Computed properties of Ge2Bi2S5 (P3m1)

This crystal was derived from Ge2Bi2S5 (P-3m1; itself a constructed crystal) by rearranging the Ge and Bi atoms into a pattern of space group P3m1.

The geometry is from r2SCAN+rVV10 (VASP, 500 eV cutoff) under symmetry constraints. Values from rev-vdW-DF2 (Quantum ESPRESSO) follow a separate relaxation.

Computing times, on virtual CPUs of a shared Intel Xeon server
Method | k-points | One run
r2SCAN+rVV10 (VASP) | 10×10×1 | not given
rev-vdW-DF2 (Quantum ESPRESSO) | 10×10×1 | 4.2 min on 8 CPUs
LAK (VASP) | 10×10×1 | not given
HSE06 (VASP) | 6×6×1 | not given
One run is the wall time to compute the 18-atom cell from scratch, at fixed geometry with those k-points, plus any analysis of its bands, orbitals and charges, which differs between methods.

The formation energy's elemental references include the S8 molecule. In r2SCAN+rVV10 another ordering, of space group P-3m1, lies 55 meV/atom lower.

Formation energy (eV/atom): r2SCAN+rVV10 gives −0.293, rev-vdW-DF2 gives −0.340
Volume per atom (Å³): r2SCAN+rVV10 gives 22.69, rev-vdW-DF2 gives 22.86

It has no band gap in r2SCAN+rVV10.

Trigonal, P3m1 (No. 156), with a = 3.850 Å, c = 31.804 Å
S 1a (0, 0, 0.0133), 1a (0, 0, 0.4954), 1b (1/3, 2/3, 0.2219), 1b (1/3, 2/3, 0.6965), 1c (2/3, 1/3, 0.3049), 1c (2/3, 1/3, 0.7813), 1b (1/3, 2/3, 0.4020), 1b (1/3, 2/3, 0.8948), 1c (2/3, 1/3, 0.1099), 1c (2/3, 1/3, 0.5882)
Ge 1b (1/3, 2/3, 0.0642), 1b (1/3, 2/3, 0.5386), 1c (2/3, 1/3, 0.4416), 1a (0, 0, 0.3420)
Bi 1c (2/3, 1/3, 0.9535), 1a (0, 0, 0.1745), 1a (0, 0, 0.6479), 1a (0, 0, 0.8296)

Ge has 6 S at 2.52 to 2.93 Å; Bi has 6 S at 2.69 to 3.04 Å.